Relaxed structures from a DFT study of Re at the coincidence interface of Mo(110) with N-terminated WC-type TaN(0001)

They can include metastable forms and reference structures, such as a clean host or a free molecule. Learned potentials proposed many of the starting structures, and made any amorphous part.

A periodic cell (Mo88N56ReTa42), relaxed in r2SCAN with the first 43 atoms held:
187
Lattice="0 7.7175 0 -13.6428 0 0 0.6107 1.8029 22.695" pbc="T T T"
Ta -2.503 2.002 19.205
Ta -5.38 2.527 19.199
Ta -0.578 4.255 19.222
Ta -3.467 4.739 19.202
Ta -6.343 5.292 19.223
Ta -1.54 6.986 19.209
Ta -4.421 7.488 19.194
Ta -7.311 8.058 19.226
Ta 0.396 9.234 19.241
Ta -8.296 3.112 19.259
Ta -11.268 3.704 19.316
Ta -9.288 5.874 19.284
Ta -12.262 6.477 19.276
Ta -10.272 8.638 19.3
N -6.949 1.996 20.497
N -7.91 4.771 20.52
N -5.987 6.945 20.514
N -8.869 7.511 20.513
N -9.873 2.564 20.58
N -13.005 3.226 20.629
N -2.207 3.646 20.614
N -5.044 4.138 20.58
N -0.305 5.943 20.621
N -3.147 6.373 20.606
N -12.034 8.201 20.637
N -1.248 8.647 20.626
N -4.09 9.1 20.596
N -10.993 5.407 20.696
Mo -2.553 1.939 22.058
Mo -5.4 2.187 22.071
Mo -0.736 4.326 22.074
Mo -3.5 4.634 22.053
Mo -12.505 6.724 22.143
Mo -1.613 6.983 22.061
Mo -4.436 7.294 22.051
Mo 0.211 9.377 22.099
Mo -10.798 1.793 22.237
Mo -8.129 2.03 22.219
Mo -9.119 4.539 22.16
Mo -6.352 4.677 22.176
Mo -9.86 7.12 22.222
Mo -7.203 7.239 22.205
Mo -11.783 4.179 22.285
Mo -2.376 1.402 1.631
Mo -7.855 1.483 1.623
Mo -5.094 1.483 1.61
Mo -3.275 4.01 1.61
Mo -6.011 4.058 1.606
Mo -1.46 6.506 1.642
Mo -6.92 6.633 1.626
Mo -4.188 6.61 1.602
Mo -11.495 3.925 1.748
Mo -0.557 3.907 1.68
Mo -8.783 4.027 1.655
Mo -12.417 6.468 1.734
Mo -9.68 6.577 1.736
Mo -13.32 1.314 1.757
Mo -10.59 1.391 1.762
Mo -9.653 2.688 3.94
Mo -6.934 2.748 3.874
Mo -1.496 2.727 3.91
Mo -4.212 2.751 3.859
Mo -13.317 5.269 3.941
Mo -10.569 5.257 3.947
Mo -7.839 5.296 3.896
Mo -5.119 5.329 3.869
Mo -2.401 5.306 3.886
Mo -8.745 7.849 3.929
Mo -6.028 7.903 3.869
Mo -3.304 7.885 3.872
Mo -0.585 7.854 3.929
Mo -12.407 2.69 3.97
Mo -11.487 7.83 3.971
Mo -7.838 1.398 6.137
Mo -5.124 1.429 6.079
Mo -2.393 1.456 6.105
Mo -8.749 3.97 6.141
Mo -6.035 3.988 6.077
Mo -3.298 4.026 6.099
Mo -9.667 6.541 6.145
Mo -6.941 6.557 6.111
Mo -4.215 6.587 6.094
Mo -1.492 6.601 6.132
Mo -13.32 1.439 6.169
Mo -10.576 1.398 6.162
Mo -11.493 3.984 6.166
Mo -0.587 4.025 6.157
Mo -12.41 6.569 6.168
Mo -4.202 2.771 8.278
Mo -7.862 5.187 8.337
Mo -5.127 5.276 8.304
Re -8.777 7.751 8.348
Mo -3.293 7.97 8.323
Mo -9.657 2.605 8.358
Mo -6.956 2.605 8.363
Mo -12.366 2.695 8.414
Mo -1.478 2.825 8.396
Mo -10.551 5.208 8.378
Mo -13.285 5.315 8.415
Mo -2.395 5.409 8.372
Mo -11.458 7.796 8.401
Mo -6.051 7.79 8.355
Mo -0.565 7.932 8.41
Mo -10.258 1.033 10.627
Mo -13.168 1.428 10.63
Mo -2.434 1.798 10.607
Mo -5.344 2.545 10.63
Mo -8.336 3.25 10.645
Mo -11.236 3.756 10.636
Mo -0.488 4.111 10.62
Mo -3.408 4.567 10.627
Mo -6.347 5.376 10.641
Mo -9.296 6.014 10.634
Mo -12.21 6.454 10.636
Mo -1.458 6.802 10.612
Mo -4.365 7.386 10.63
Mo -7.353 8.174 10.637
N -4.109 1.398 12.008
N -2.13 3.586 12.032
N -5.104 4.202 12.034
N -3.112 6.335 12.017
N -6.091 7.001 12.047
N -1.155 8.565 12.044
N -7.064 2.066 12.058
N -9.953 2.64 12.062
N -12.852 3.112 12.062
N -8.029 4.848 12.066
N -10.914 5.382 12.062
N -0.182 5.835 12.058
N -8.991 7.607 12.066
N -11.881 8.109 12.062
Ta -2.482 1.968 13.441
Ta -5.415 2.554 13.447
Ta -3.458 4.727 13.443
Ta -1.503 6.938 13.449
Ta -4.436 7.496 13.442
Ta -13.196 1.456 13.465
Ta -8.338 3.153 13.473
Ta -11.251 3.694 13.479
Ta -0.527 4.195 13.458
Ta -6.392 5.332 13.458
Ta -9.31 5.913 13.477
Ta -12.223 6.435 13.473
Ta -7.366 8.105 13.464
Ta -10.281 8.665 13.477
N -4.107 1.442 14.88
N -7.036 2.024 14.908
N -9.959 2.588 14.932
N -12.87 3.119 14.918
N -2.154 3.645 14.886
N -5.084 4.206 14.888
N -8.012 4.788 14.92
N -10.93 5.339 14.932
N -0.202 5.865 14.906
N -3.13 6.4 14.881
N -6.06 6.973 14.896
N -8.987 7.548 14.926
N -11.9 8.089 14.925
N -1.178 8.613 14.893
Ta -2.482 1.999 16.323
Ta -5.407 2.551 16.326
Ta -0.533 4.219 16.344
Ta -3.457 4.752 16.321
Ta -6.384 5.313 16.34
Ta -1.508 6.967 16.331
Ta -4.431 7.508 16.319
Ta -7.359 8.076 16.349
Ta 0.44 1.47 16.357
Ta -8.335 3.122 16.366
Ta -11.256 3.682 16.389
Ta -9.31 5.882 16.378
Ta -12.229 6.436 16.374
Ta -10.284 8.642 16.384
N -4.1 1.439 17.747
N -7.023 2.005 17.767
N -9.96 2.575 17.826
N -12.885 3.143 17.806
N -2.163 3.658 17.76
N -5.073 4.196 17.755
N -8.003 4.769 17.788
N -10.94 5.337 17.837
N -0.217 5.89 17.787
N -3.131 6.403 17.75
N -6.044 6.955 17.756
N -8.983 7.527 17.802
N -11.914 8.102 17.817
N -1.19 8.633 17.77

A periodic cell (Mo88N56ReTa42), relaxed in r2SCAN with the first 43 atoms held:
187
Lattice="0 7.7175 0 -13.6428 0 0 0.6107 1.8029 22.695" pbc="T T T"
Ta -2.503 2.002 19.205
Ta -5.38 2.527 19.199
Ta -0.578 4.255 19.222
Ta -3.467 4.739 19.202
Ta -6.343 5.292 19.223
Ta -1.54 6.986 19.209
Ta -4.421 7.488 19.194
Ta -7.311 8.058 19.226
Ta 0.396 9.234 19.241
Ta -8.296 3.112 19.259
Ta -11.268 3.704 19.316
Ta -9.288 5.874 19.284
Ta -12.262 6.477 19.276
Ta -10.272 8.638 19.3
N -6.949 1.996 20.497
N -7.91 4.771 20.52
N -5.987 6.945 20.514
N -8.869 7.511 20.513
N -9.873 2.564 20.58
N -13.005 3.226 20.629
N -2.207 3.646 20.614
N -5.044 4.138 20.58
N -0.305 5.943 20.621
N -3.147 6.373 20.606
N -12.034 8.201 20.637
N -1.248 8.647 20.626
N -4.09 9.1 20.596
N -10.993 5.407 20.696
Mo -2.553 1.939 22.058
Mo -5.4 2.187 22.071
Mo -0.736 4.326 22.074
Mo -3.5 4.634 22.053
Mo -12.505 6.724 22.143
Mo -1.613 6.983 22.061
Mo -4.436 7.294 22.051
Mo 0.211 9.377 22.099
Mo -10.798 1.793 22.237
Mo -8.129 2.03 22.219
Mo -9.119 4.539 22.16
Mo -6.352 4.677 22.176
Mo -9.86 7.12 22.222
Mo -7.203 7.239 22.205
Mo -11.783 4.179 22.285
Mo -2.374 1.399 1.63
Mo -7.854 1.481 1.623
Mo -5.093 1.48 1.611
Mo -3.274 4.007 1.61
Mo -6.009 4.056 1.606
Mo -1.458 6.503 1.641
Mo -6.918 6.63 1.626
Mo -4.185 6.607 1.6
Mo -11.495 3.922 1.746
Mo -0.556 3.904 1.68
Mo -8.783 4.023 1.656
Mo -12.414 6.465 1.735
Mo -9.678 6.574 1.737
Mo -13.319 1.309 1.757
Mo -10.588 1.387 1.763
Mo -9.654 2.68 3.935
Mo -6.934 2.738 3.879
Mo -4.211 2.746 3.862
Mo -1.494 2.721 3.91
Mo -13.315 5.264 3.941
Mo -7.836 5.287 3.897
Mo -5.116 5.321 3.869
Mo -2.398 5.299 3.885
Mo -8.741 7.839 3.93
Mo -0.582 7.848 3.929
Mo -6.023 7.896 3.862
Mo -3.301 7.877 3.871
Mo -12.406 2.686 3.967
Mo -10.565 5.252 3.953
Mo -11.484 7.822 3.973
Mo -7.832 1.389 6.13
Mo -5.123 1.416 6.077
Mo -2.39 1.446 6.105
Mo -8.749 3.958 6.14
Mo -6.033 3.981 6.082
Mo -3.296 4.016 6.101
Mo -6.932 6.537 6.114
Mo -4.211 6.575 6.092
Mo -1.488 6.593 6.131
Mo -13.317 1.432 6.169
Mo -10.574 1.391 6.161
Mo -11.493 3.975 6.165
Mo -0.584 4.016 6.156
Mo -9.658 6.527 6.15
Mo -12.405 6.56 6.171
Mo -4.198 2.756 8.277
Re -7.859 5.155 8.34
Mo -5.13 5.257 8.309
Mo -8.751 7.724 8.345
Mo -3.294 7.956 8.318
Mo -9.648 2.604 8.355
Mo -6.943 2.607 8.357
Mo -12.362 2.686 8.415
Mo -1.476 2.815 8.396
Mo -10.549 5.182 8.383
Mo -13.287 5.307 8.417
Mo -2.388 5.4 8.369
Mo -11.449 7.787 8.402
Mo -6.046 7.762 8.359
Mo -0.558 7.925 8.41
Mo -10.27 1.042 10.636
Mo -13.168 1.425 10.631
Mo -2.437 1.802 10.609
Mo -5.347 2.56 10.629
Mo -8.335 3.26 10.637
Mo -11.245 3.751 10.639
Mo -0.492 4.108 10.62
Mo -3.41 4.578 10.627
Mo -6.365 5.402 10.628
Mo -9.296 6.021 10.624
Mo -12.209 6.451 10.637
Mo -1.462 6.802 10.611
Mo -4.367 7.402 10.632
Mo -7.355 8.199 10.649
N -4.114 1.407 12.01
N -2.134 3.59 12.03
N -5.113 4.216 12.03
N -3.117 6.341 12.016
N -6.093 7.012 12.049
N -1.158 8.568 12.044
N -7.066 2.082 12.062
N -9.953 2.646 12.063
N -12.856 3.112 12.065
N -8.031 4.854 12.065
N -10.917 5.383 12.064
N -0.185 5.836 12.056
N -8.994 7.613 12.063
N -11.885 8.109 12.065
Ta -2.485 1.972 13.441
Ta -5.417 2.563 13.447
Ta -3.462 4.732 13.442
Ta -1.505 6.941 13.449
Ta -4.438 7.503 13.443
Ta -13.199 1.459 13.467
Ta -8.341 3.16 13.472
Ta -11.254 3.697 13.479
Ta -0.53 4.198 13.458
Ta -6.395 5.339 13.455
Ta -9.313 5.917 13.475
Ta -12.225 6.437 13.474
Ta -7.369 8.112 13.466
Ta -10.284 8.668 13.479
N -4.109 1.447 14.88
N -7.038 2.029 14.908
N -9.961 2.591 14.933
N -12.873 3.121 14.918
N -2.156 3.648 14.885
N -5.086 4.212 14.887
N -8.014 4.793 14.919
N -10.932 5.342 14.933
N -0.204 5.867 14.906
N -3.132 6.403 14.881
N -6.062 6.978 14.897
N -8.989 7.552 14.926
N -11.902 8.091 14.926
N -1.18 8.616 14.893
Ta -2.484 2.002 16.323
Ta -5.409 2.554 16.326
Ta -0.535 4.221 16.344
Ta -3.459 4.755 16.321
Ta -6.385 5.316 16.339
Ta -1.51 6.969 16.331
Ta -4.433 7.511 16.319
Ta -7.361 8.079 16.349
Ta 0.439 1.472 16.358
Ta -8.336 3.125 16.366
Ta -11.257 3.684 16.389
Ta -9.311 5.885 16.378
Ta -12.23 6.437 16.374
Ta -10.285 8.645 16.384
N -4.101 1.44 17.747
N -3.132 6.405 17.75
N -7.024 2.007 17.767
N -9.961 2.576 17.826
N -12.885 3.144 17.806
N -2.164 3.659 17.76
N -5.074 4.198 17.754
N -8.003 4.771 17.788
N -10.941 5.338 17.837
N -0.217 5.891 17.787
N -6.045 6.957 17.756
N -8.984 7.529 17.802
N -11.914 8.103 17.818
N -1.191 8.634 17.77

A periodic cell (Mo88N56ReTa42), relaxed in r2SCAN with the first 43 atoms held:
187
Lattice="0 7.7175 0 -13.6428 0 0 0.6107 1.8029 22.695" pbc="T T T"
Ta -2.503 2.002 19.205
Ta -5.38 2.527 19.199
Ta -0.578 4.255 19.222
Ta -3.467 4.739 19.202
Ta -6.343 5.292 19.223
Ta -1.54 6.986 19.209
Ta -4.421 7.488 19.194
Ta -7.311 8.058 19.226
Ta 0.396 9.234 19.241
Ta -8.296 3.112 19.259
Ta -11.268 3.704 19.316
Ta -9.288 5.874 19.284
Ta -12.262 6.477 19.276
Ta -10.272 8.638 19.3
N -6.949 1.996 20.497
N -7.91 4.771 20.52
N -5.987 6.945 20.514
N -8.869 7.511 20.513
N -9.873 2.564 20.58
N -13.005 3.226 20.629
N -2.207 3.646 20.614
N -5.044 4.138 20.58
N -0.305 5.943 20.621
N -3.147 6.373 20.606
N -12.034 8.201 20.637
N -1.248 8.647 20.626
N -4.09 9.1 20.596
N -10.993 5.407 20.696
Mo -2.553 1.939 22.058
Mo -5.4 2.187 22.071
Mo -0.736 4.326 22.074
Mo -3.5 4.634 22.053
Mo -12.505 6.724 22.143
Mo -1.613 6.983 22.061
Mo -4.436 7.294 22.051
Mo 0.211 9.377 22.099
Mo -10.798 1.793 22.237
Mo -8.129 2.03 22.219
Mo -9.119 4.539 22.16
Mo -6.352 4.677 22.176
Mo -9.86 7.12 22.222
Mo -7.203 7.239 22.205
Mo -11.783 4.179 22.285
Mo -2.373 1.395 1.63
Mo -7.853 1.477 1.624
Mo -5.091 1.477 1.611
Mo -3.271 4.003 1.607
Mo -6.008 4.053 1.606
Mo -1.456 6.499 1.641
Mo -6.916 6.627 1.625
Mo -4.184 6.603 1.602
Mo -11.492 3.92 1.747
Mo -0.555 3.9 1.68
Mo -8.781 4.02 1.657
Mo -12.413 6.461 1.735
Mo -9.676 6.571 1.738
Mo -13.318 1.307 1.757
Mo -10.588 1.384 1.761
Mo -9.649 2.675 3.941
Mo -6.93 2.729 3.881
Mo -4.209 2.737 3.862
Mo -1.492 2.715 3.909
Mo -13.312 5.258 3.941
Mo -7.831 5.277 3.898
Mo -5.11 5.313 3.862
Mo -2.395 5.292 3.883
Mo -8.741 7.831 3.925
Mo -0.58 7.841 3.929
Mo -6.023 7.886 3.867
Mo -3.3 7.872 3.873
Mo -12.405 2.68 3.967
Mo -10.563 5.245 3.953
Mo -11.482 7.818 3.97
Mo -7.829 1.38 6.133
Mo -5.119 1.408 6.08
Mo -2.386 1.435 6.104
Mo -8.742 3.945 6.142
Mo -6.029 3.961 6.087
Mo -3.293 4.003 6.102
Mo -9.654 6.521 6.148
Mo -6.923 6.53 6.106
Mo -4.211 6.56 6.09
Mo -1.484 6.582 6.128
Mo -13.313 1.422 6.168
Mo -10.574 1.383 6.159
Mo -11.487 3.966 6.167
Mo -0.58 4.008 6.155
Mo -12.403 6.553 6.171
Mo -4.2 2.732 8.275
Mo -7.842 5.136 8.335
Mo -5.127 5.224 8.32
Mo -8.748 7.727 8.338
Mo -3.286 7.935 8.311
Mo -9.644 2.58 8.358
Re -6.939 2.572 8.357
Mo -12.365 2.677 8.416
Mo -1.47 2.804 8.394
Mo -10.541 5.173 8.383
Mo -13.279 5.298 8.416
Mo -2.389 5.385 8.366
Mo -11.446 7.778 8.403
Mo -6.032 7.759 8.359
Mo -0.556 7.915 8.409
Mo -10.278 1.039 10.639
Mo -13.171 1.422 10.631
Mo -2.445 1.808 10.61
Mo -5.365 2.6 10.616
Mo -8.332 3.27 10.625
Mo -11.244 3.749 10.639
Mo -0.495 4.107 10.62
Mo -3.412 4.589 10.63
Mo -6.365 5.42 10.646
Mo -9.308 6.027 10.636
Mo -12.209 6.451 10.638
Mo -1.462 6.802 10.61
Mo -4.367 7.423 10.63
Mo -7.363 8.207 10.642
N -4.126 1.424 12.007
N -2.137 3.595 12.029
N -5.114 4.23 12.037
N -3.121 6.35 12.015
N -1.162 8.571 12.041
N -7.068 2.089 12.061
N -9.954 2.649 12.064
N -12.859 3.113 12.063
N -8.033 4.86 12.063
N -10.921 5.384 12.065
N -0.187 5.839 12.056
N -6.097 7.026 12.053
N -8.995 7.62 12.064
N -11.889 8.109 12.067
Ta -2.488 1.978 13.441
Ta -5.421 2.571 13.445
Ta -3.464 4.739 13.443
Ta -1.509 6.945 13.448
Ta -4.441 7.512 13.441
Ta -13.202 1.461 13.467
Ta -8.344 3.165 13.47
Ta -11.256 3.699 13.48
Ta -0.532 4.201 13.458
Ta -6.398 5.347 13.459
Ta -9.315 5.921 13.478
Ta -12.228 6.44 13.475
Ta -7.372 8.119 13.465
Ta -10.287 8.673 13.48
N -4.112 1.452 14.88
N -7.04 2.034 14.907
N -9.963 2.594 14.933
N -12.875 3.124 14.918
N -2.158 3.652 14.885
N -5.088 4.217 14.889
N -8.016 4.796 14.92
N -10.934 5.344 14.933
N -0.206 5.87 14.906
N -3.134 6.408 14.88
N -6.063 6.985 14.898
N -8.991 7.556 14.927
N -11.904 8.093 14.926
N -1.183 8.619 14.893
Ta -2.486 2.004 16.323
Ta -5.41 2.558 16.325
Ta -0.536 4.223 16.344
Ta -3.46 4.758 16.321
Ta -6.386 5.32 16.34
Ta -1.511 6.971 16.331
Ta -4.434 7.514 16.319
Ta -7.362 8.082 16.349
Ta 0.437 1.473 16.358
Ta -8.338 3.127 16.366
Ta -11.259 3.686 16.389
Ta -9.313 5.887 16.379
Ta -12.232 6.439 16.375
Ta -10.286 8.647 16.384
N -4.101 1.442 17.747
N -3.132 6.406 17.75
N -7.025 2.009 17.767
N -9.962 2.578 17.827
N -12.886 3.145 17.806
N -2.164 3.661 17.76
N -5.074 4.199 17.755
N -8.004 4.772 17.788
N -10.942 5.339 17.837
N -0.218 5.892 17.786
N -6.045 6.959 17.756
N -8.985 7.53 17.803
N -11.915 8.104 17.818
N -1.192 8.635 17.77

A periodic cell (Mo88N56ReTa42), relaxed in r2SCAN with the first 43 atoms held:
187
Lattice="0 7.7175 0 -13.6428 0 0 0.6107 1.8029 22.695" pbc="T T T"
Ta -2.503 2.002 19.205
Ta -5.38 2.527 19.199
Ta -0.578 4.255 19.222
Ta -3.467 4.739 19.202
Ta -6.343 5.292 19.223
Ta -1.54 6.986 19.209
Ta -4.421 7.488 19.194
Ta -7.311 8.058 19.226
Ta 0.396 9.234 19.241
Ta -8.296 3.112 19.259
Ta -11.268 3.704 19.316
Ta -9.288 5.874 19.284
Ta -12.262 6.477 19.276
Ta -10.272 8.638 19.3
N -6.949 1.996 20.497
N -7.91 4.771 20.52
N -5.987 6.945 20.514
N -8.869 7.511 20.513
N -9.873 2.564 20.58
N -13.005 3.226 20.629
N -2.207 3.646 20.614
N -5.044 4.138 20.58
N -0.305 5.943 20.621
N -3.147 6.373 20.606
N -12.034 8.201 20.637
N -1.248 8.647 20.626
N -4.09 9.1 20.596
N -10.993 5.407 20.696
Mo -2.553 1.939 22.058
Mo -5.4 2.187 22.071
Mo -0.736 4.326 22.074
Mo -3.5 4.634 22.053
Mo -12.505 6.724 22.143
Mo -1.613 6.983 22.061
Mo -4.436 7.294 22.051
Mo 0.211 9.377 22.099
Mo -10.798 1.793 22.237
Mo -8.129 2.03 22.219
Mo -9.119 4.539 22.16
Mo -6.352 4.677 22.176
Mo -9.86 7.12 22.222
Mo -7.203 7.239 22.205
Mo -11.783 4.179 22.285
Mo -2.378 1.406 1.631
Mo -7.857 1.487 1.624
Mo -5.097 1.487 1.611
Mo -3.277 4.014 1.61
Mo -6.011 4.062 1.605
Mo -1.462 6.51 1.642
Mo -6.921 6.636 1.626
Mo -4.189 6.614 1.602
Mo -11.497 3.93 1.747
Mo -0.56 3.912 1.679
Mo -8.784 4.03 1.655
Mo -12.418 6.472 1.736
Mo -9.681 6.582 1.735
Mo -13.324 1.318 1.756
Mo -10.592 1.396 1.761
Mo -9.658 2.698 3.938
Mo -1.499 2.734 3.91
Mo -6.939 2.755 3.88
Mo -4.215 2.759 3.859
Mo -13.319 5.276 3.944
Mo -7.839 5.307 3.891
Mo -5.119 5.336 3.865
Mo -2.402 5.314 3.887
Mo -8.749 7.859 3.927
Mo -6.032 7.912 3.871
Mo -3.308 7.892 3.873
Mo -0.588 7.861 3.929
Mo -12.412 2.7 3.968
Mo -10.569 5.266 3.951
Mo -11.492 7.836 3.964
Mo -7.851 1.419 6.136
Mo -5.129 1.444 6.083
Mo -2.398 1.466 6.106
Mo -8.754 3.982 6.144
Mo -6.035 4.001 6.076
Mo -3.3 4.037 6.098
Mo -9.667 6.556 6.145
Mo -6.941 6.564 6.102
Mo -4.216 6.599 6.093
Mo -1.496 6.614 6.135
Mo -10.587 1.415 6.154
Mo -13.325 1.45 6.167
Mo -11.495 3.993 6.167
Mo -0.591 4.035 6.158
Mo -12.413 6.579 6.168
Mo -4.199 2.793 8.28
Mo -7.875 5.181 8.339
Mo -5.13 5.293 8.298
Mo -8.776 7.778 8.341
Mo -6.051 7.81 8.348
Mo -3.303 7.986 8.33
Re -9.689 2.638 8.357
Mo -6.966 2.633 8.367
Mo -12.374 2.704 8.414
Mo -1.486 2.836 8.398
Mo -10.561 5.213 8.376
Mo -13.287 5.326 8.415
Mo -2.398 5.425 8.375
Mo -11.458 7.823 8.396
Mo -0.564 7.943 8.41
Mo -10.25 1.03 10.633
Mo -13.168 1.432 10.63
Mo -2.429 1.796 10.607
Mo -5.334 2.528 10.628
Mo -8.326 3.218 10.637
Mo -11.222 3.746 10.629
Mo -0.486 4.115 10.62
Mo -3.405 4.558 10.625
Mo -6.345 5.364 10.639
Mo -9.303 6.005 10.639
Mo -12.2 6.459 10.634
Mo -1.454 6.804 10.612
Mo -4.363 7.367 10.632
Mo -7.331 8.154 10.654
N -4.102 1.387 12.008
N -2.126 3.583 12.032
N -5.1 4.191 12.03
N -3.106 6.329 12.02
N -1.152 8.562 12.046
N -7.061 2.057 12.059
N -9.949 2.632 12.066
N -12.847 3.112 12.06
N -8.028 4.83 12.063
N -10.913 5.375 12.061
N -0.177 5.834 12.056
N -6.083 6.987 12.052
N -8.989 7.601 12.066
N -11.876 8.107 12.061
Ta -2.478 1.964 13.441
Ta -5.411 2.547 13.447
Ta -3.455 4.721 13.443
Ta -1.498 6.934 13.449
Ta -4.432 7.489 13.444
Ta -13.192 1.454 13.465
Ta -8.335 3.145 13.473
Ta -11.248 3.689 13.477
Ta -0.523 4.192 13.457
Ta -6.389 5.322 13.458
Ta -9.307 5.905 13.478
Ta -12.219 6.432 13.473
Ta -7.363 8.096 13.468
Ta -10.278 8.66 13.479
N -4.104 1.438 14.88
N -7.033 2.018 14.908
N -9.957 2.584 14.932
N -12.868 3.116 14.917
N -2.151 3.642 14.885
N -5.081 4.201 14.888
N -8.01 4.782 14.92
N -10.928 5.335 14.932
N -0.199 5.862 14.906
N -3.127 6.396 14.881
N -6.057 6.967 14.897
N -8.985 7.543 14.927
N -11.898 8.086 14.926
N -1.175 8.61 14.893
Ta -2.481 1.997 16.323
Ta -5.406 2.548 16.326
Ta -0.532 4.217 16.344
Ta -3.455 4.749 16.321
Ta -6.382 5.309 16.34
Ta -1.506 6.965 16.332
Ta -4.43 7.505 16.32
Ta -7.358 8.072 16.35
Ta -13.201 1.468 16.357
Ta -8.333 3.118 16.366
Ta -11.254 3.679 16.388
Ta -9.308 5.879 16.379
Ta -12.227 6.433 16.374
Ta -10.282 8.639 16.384
N -4.099 1.437 17.747
N -7.022 2.003 17.767
N -9.959 2.574 17.826
N -12.884 3.142 17.806
N -2.162 3.657 17.76
N -5.072 4.194 17.755
N -8.002 4.767 17.788
N -10.939 5.336 17.837
N -0.216 5.889 17.787
N -3.13 6.402 17.75
N -6.043 6.953 17.756
N -8.983 7.526 17.803
N -11.913 8.101 17.817
N -1.189 8.632 17.771
